Relaxed structures: I4/mcm W5Si3(101) on P212121 BaSiO3(001)

1 cell of W5Si3(101) on 2 of BaSiO3(001), with [11-1] along [110]; the film is strained by +3.4% and −4.8% in the plane and +0.7% along its normal. The learned potential PET-MAD placed the film on the substrate, for up to three pairs of terminations. DFT then relaxed up to 6 Å on each side of the interface, with the rest of the substrate held and the rest of the film rigid, and the same atoms of each slab alone.

The strained slab of I4/mcm W5Si3(101) alone (18 Si and 30 W atoms), relaxed in r2SCAN+rVV10:
48
Lattice="4.5694 5.5765 0 -4.5694 5.5765 0 0 0 25.6" pbc="T T F"
Si -0.453 2.784 6.487
W 1.873 7.343 6.718
Si 0.437 5.312 7.189
W -3.89 6.292 7.312
Si 0.337 9.281 7.299
W -1.124 7.226 7.607
W 2.92 5.156 7.809
W -1.862 4.429 7.85
W 1.024 3.21 8.513
W 1.463 7.51 9.154
Si -2.583 6.628 9.545
W -0.982 8.678 9.773
W -0.371 0.61 9.904
Si -1.042 3.094 9.86
W -0.401 5.607 10.007
Si 1.984 5.175 10.266
W -3.103 4.402 10.683
W 1.038 3.03 11.405
Si 0.479 7.802 11.712
W 2.836 7.342 12.027
Si -1.035 4.268 12.1
W -1.048 9.846 12.1
W -1.707 6.807 12.216
Si 0.502 0.722 12.469
W 1.004 5.558 12.853
W -3.089 4.141 13.55
Si 1.983 3.399 13.935
W -0.379 2.896 14.206
W 3.525 5.442 14.301
Si -1.043 5.451 14.289
W -0.378 7.993 14.418
Si 1.971 7.473 14.667
W -3.103 6.699 15.071
W 0.999 5.335 15.762
Si 0.499 10.123 16.124
W -1.729 4.063 16.315
W 3.466 6.609 16.523
Si -1.025 6.672 16.482
W 2.865 3.579 16.596
Si 0.509 3.025 16.808
W 1.031 7.872 17.354
W -3.082 6.4 17.874
W -0.417 5.153 18.307
Si 1.979 5.793 18.548
W -0.405 10.218 18.589
W -0.934 2.251 18.663
Si -1.113 7.747 18.826
Si -2.579 4.12 18.998

The interface (12 Ba, 36 O, 30 Si and 30 W atoms), relaxed in r2SCAN+rVV10:
108
Lattice="4.5694 5.5765 0 -4.5694 5.5765 0 0 0 44.8" pbc="T T F"
O -1.097 2.272 7.069
O -1.097 7.848 7.069
Ba 1.258 3.793 7.359
Ba 1.258 9.37 7.359
O -1.102 5.154 7.856
O 3.467 5.154 7.856
Si -0.798 1.128 8.125
Si -0.798 6.704 8.125
O 0.84 1.173 8.506
O 0.84 6.75 8.506
O -1.443 7.092 9.635
O 3.126 7.092 9.635
Si -3.067 7.233 9.954
Si 1.502 7.233 9.954
O 1.205 3.227 10.143
O 1.205 8.803 10.143
Ba -1.025 4.535 10.809
Ba 3.545 4.535 10.809
O -3.41 6.241 11.158
O 1.159 6.241 11.158
O -1.158 3.43 13.192
O -1.158 9.006 13.192
Ba 1.054 1.756 13.516
Ba 1.054 7.333 13.516
O -1.171 6.024 14.103
O 3.398 6.024 14.103
Si -1.471 4.471 14.366
Si 3.098 4.471 14.366
O -3.093 4.358 14.735
O 1.476 4.358 14.735
O -0.809 4.007 15.824
O -0.809 9.584 15.824
Si 0.814 3.893 16.193
Si 0.814 9.47 16.193
O 1.114 2.341 16.456
O 1.114 7.917 16.456
Ba -1.231 6.609 17.044
Ba 3.339 6.609 17.044
O -3.443 4.935 17.367
O 1.127 4.935 17.367
O -1.002 2.099 19.428
O -1.173 7.66 19.467
Ba 1.23 9.196 19.623
Ba 1.274 3.824 19.712
O -1.235 5.031 20.232
O 3.634 5.088 20.245
Si -0.706 1.054 20.608
Si -0.876 6.547 20.582
O 0.782 6.496 20.851
O 0.833 1.371 21.145
O 3.073 6.955 22.028
O -1.444 6.979 22.099
Si 1.444 7.082 22.275
O 1.144 8.643 22.28
Si -3.018 7.059 22.644
Ba -1.067 4.208 23.098
Ba -0.922 9.872 23.175
O 1.282 2.939 23.285
O 1.072 6.024 23.42
O -3.389 5.797 23.562
W 1.007 6.216 25.49
W 1.555 3.162 25.573
Si -1.325 6.917 25.589
Si 1.735 8.65 25.588
W -3.506 5.65 25.794
Si 3.189 5.332 26.105
W -0.898 4.555 26.528
Si -0.114 2.077 26.859
W -0.399 8.77 27.105
W 1.529 4.354 27.803
Si -2.95 4.406 27.889
W 2.202 7.469 27.87
W -2.43 7.046 27.995
Si -0.019 6.471 28.12
W 4.116 5.777 28.57
W -0.924 4.422 29.394
Si -1.451 9.162 29.637
W 1.557 5.621 30.033
W 0.883 8.687 30.002
Si -3.006 5.652 30.08
W 0.913 2.621 30.17
Si -1.456 2.097 30.418
W -0.965 6.936 30.828
W 4.081 5.519 31.525
Si 0.014 4.777 31.91
W -2.348 4.269 32.165
Si -3.018 6.808 32.281
W 1.562 6.806 32.282
W 2.219 3.768 32.398
Si 0.025 8.843 32.645
W -0.504 2.511 33.03
W -0.951 6.708 33.675
Si 3.11 5.926 34.093
W -3.674 5.451 34.334
Si 1.584 2.422 34.448
W 0.916 4.92 34.6
W 1.511 7.974 34.567
Si -1.461 4.428 34.696
W -0.91 9.206 35.251
W -0.497 2.284 35.844
W -2.147 6.646 36.36
W 2.334 5.905 36.625
W -2.918 3.862 36.718
Si 1.48 3.391 36.88
Si 0.284 7.26 36.898
W -0.459 4.846 37.051
Si 0.235 0.33 37.286
W -0.869 9.301 37.74

The strained slab of I4/mcm W5Si3(101) alone (18 Si and 30 W atoms), relaxed in r2SCAN+rVV10:
48
Lattice="4.5694 5.5765 0 -4.5694 5.5765 0 0 0 25.6" pbc="T T F"
Si -1.364 6.851 6.617
Si 1.758 8.657 6.816
W 1.679 3.27 6.92
W 0.973 6.276 7.133
Si 3.251 5.367 7.176
W -3.43 5.598 7.233
W -0.89 4.53 7.817
Si -0.06 2.065 8.075
W -0.449 8.764 8.274
W 1.609 4.296 9.113
W 2.312 7.399 9.134
Si -2.939 4.277 9.206
W -2.373 6.931 9.253
Si 0.018 6.46 9.53
W 4.131 5.676 9.857
W -0.908 4.332 10.675
Si -1.425 9.086 10.988
W 1.594 5.532 11.347
W 0.895 8.569 11.27
W 0.929 2.527 11.441
Si -2.988 5.558 11.352
Si -1.431 2.009 11.721
W -0.94 6.829 12.117
W 4.106 5.411 12.814
Si 0.039 4.67 13.199
W -2.323 4.161 13.454
Si -2.994 6.7 13.57
W 1.587 6.699 13.571
W 2.244 3.66 13.687
Si 0.05 8.736 13.933
W -0.479 2.404 14.319
W -0.926 6.6 14.964
Si 3.135 5.819 15.382
W -3.649 5.344 15.623
Si 1.609 2.315 15.737
W 0.941 4.812 15.889
W 1.536 7.867 15.856
Si -1.437 4.321 15.985
W -0.885 9.099 16.54
W -0.472 2.176 17.133
W -2.122 6.539 17.649
W 2.359 5.798 17.914
W -2.893 3.755 18.007
Si 1.505 3.283 18.169
Si 0.309 7.153 18.187
W -0.434 4.739 18.34
Si -4.309 5.8 18.575
W -0.844 9.194 19.029

The interface (12 Ba, 36 O, 30 Si and 30 W atoms), relaxed in r2SCAN+rVV10:
108
Lattice="4.5694 5.5765 0 -4.5694 5.5765 0 0 0 44.8" pbc="T T F"
O -1.097 2.272 7.169
O -1.097 7.848 7.169
Ba 1.258 3.793 7.46
Ba 1.258 9.37 7.46
O -1.102 5.154 7.956
O 3.467 5.154 7.956
Si -0.798 1.128 8.226
Si -0.798 6.704 8.226
O 0.84 1.173 8.607
O 0.84 6.75 8.607
O -1.443 7.092 9.736
O 3.126 7.092 9.736
Si -3.067 7.233 10.054
Si 1.502 7.233 10.054
O 1.205 3.227 10.243
O 1.205 8.803 10.243
Ba -1.025 4.535 10.91
Ba 3.545 4.535 10.91
O -3.41 6.241 11.259
O 1.159 6.241 11.259
O -1.158 3.43 13.293
O -1.158 9.006 13.293
Ba 1.054 1.756 13.616
Ba 1.054 7.333 13.616
O -1.171 6.024 14.204
O 3.398 6.024 14.204
Si -1.471 4.471 14.467
Si 3.098 4.471 14.467
O -3.093 4.358 14.836
O 1.476 4.358 14.836
O -0.809 4.007 15.925
O -0.809 9.584 15.925
Si 0.814 3.893 16.294
Si 0.814 9.47 16.294
O 1.114 2.341 16.557
O 1.114 7.917 16.557
Ba -1.231 6.609 17.145
Ba 3.339 6.609 17.145
O -3.443 4.935 17.468
O 1.127 4.935 17.468
O -1.116 7.66 19.54
O -1.006 2.061 19.582
Ba 1.242 3.732 19.807
Ba 1.246 9.315 19.77
O -1.107 5.045 20.33
O 3.461 5.025 20.361
Si -0.768 0.966 20.722
Si -0.801 6.575 20.669
O 0.827 6.637 21.038
O -3.746 6.527 21.213
O -1.436 6.982 22.16
O 3.092 6.965 22.179
Si 1.483 7.248 22.433
O 1.251 8.825 22.48
O 1.238 3.152 22.629
Si -3.035 7.161 22.577
Ba -0.979 4.384 23.27
Ba -0.96 9.954 23.284
O 1.003 6.358 23.685
O -3.322 6.187 23.848
Si -3.19 6.064 25.749
W 0.931 6.687 25.69
Si -1.58 2.48 26.14
Si 1.44 4.163 26.181
W -1.447 7.844 26.251
W 3.535 5.541 26.485
W -0.922 4.981 26.627
W 0.919 9.284 27.012
W 0.439 2.355 27.743
Si -0.074 7.097 28.202
W 2.912 3.579 28.405
Si -1.636 3.534 28.524
W 2.274 6.62 28.481
W -2.309 6.129 28.689
Si 4.493 5.601 28.898
W 0.432 4.821 29.332
W 0.89 9.039 30.001
Si 1.413 2.63 30.271
W -0.935 2.176 30.646
Si -1.625 4.714 30.729
W 2.939 4.696 30.712
W -0.932 7.296 30.834
Si 1.408 6.74 31.105
W -3.664 6 31.49
W 0.429 4.582 32.187
Si -0.074 9.417 32.572
W -2.281 3.332 32.827
Si -1.604 5.893 32.915
W 2.272 2.846 33.016
W 2.948 5.891 32.967
Si -0.081 2.361 33.364
W 0.452 7.157 33.721
W -3.671 5.782 34.322
Si 1.404 5.02 34.794
W -0.945 4.51 34.952
Si -1.652 7.085 35.077
W -0.967 9.564 35.237
W 3.004 7.032 35.256
Si 1.399 9.068 35.351
W 0.874 2.742 35.938
W 0.342 6.951 36.588
W -2.335 5.671 36.981
W 2.411 5.174 37.262
W -1.859 2.804 37.381
Si -0.081 4.604 37.543
Si -0.085 0.988 37.577
Si -1.757 8.164 37.606
W 0.301 9.572 37.662

The strained slab of I4/mcm W5Si3(101) alone (18 Si and 30 W atoms), relaxed in r2SCAN+rVV10:
48
Lattice="4.5694 5.5765 0 -4.5694 5.5765 0 0 0 25.6" pbc="T T F"
Si 1.375 4.121 6.937
W 0.959 6.677 6.932
Si -1.529 2.451 7.034
Si -3.23 6.044 7.03
W -1.478 7.828 7.179
W 3.462 5.456 7.374
W -0.962 4.949 7.586
W 0.968 9.25 8.005
W 0.442 2.389 8.744
Si -0.092 7.132 9.185
W 2.874 3.606 9.317
W 2.276 6.643 9.434
Si -1.61 3.543 9.517
W -2.289 6.117 9.642
Si 4.484 5.617 9.807
W 0.459 4.851 10.297
W 0.885 9.059 10.936
Si 1.416 2.656 11.246
W -0.931 2.205 11.641
Si -1.622 4.739 11.695
W 2.957 4.721 11.661
W -0.941 7.331 11.818
Si 1.405 6.759 12.069
W -3.666 6.019 12.454
W 0.427 4.602 13.151
Si -0.076 9.436 13.536
W -2.283 3.352 13.791
Si -1.606 5.912 13.879
W 2.946 5.91 13.931
W 2.27 2.865 13.98
Si -0.083 2.38 14.327
W 0.45 7.177 14.684
W -3.673 5.801 15.285
Si 1.402 5.039 15.758
W -0.947 4.529 15.916
Si -1.654 7.104 16.041
W 3.001 7.051 16.22
W -0.97 9.583 16.201
Si 1.397 9.087 16.315
W 0.872 2.762 16.902
W 0.34 6.97 17.552
W -2.337 5.691 17.945
W 2.409 5.193 18.226
W -1.861 2.823 18.345
Si -0.087 1.008 18.541
Si -0.083 4.623 18.507
Si -1.759 8.183 18.57
W 0.299 9.591 18.626
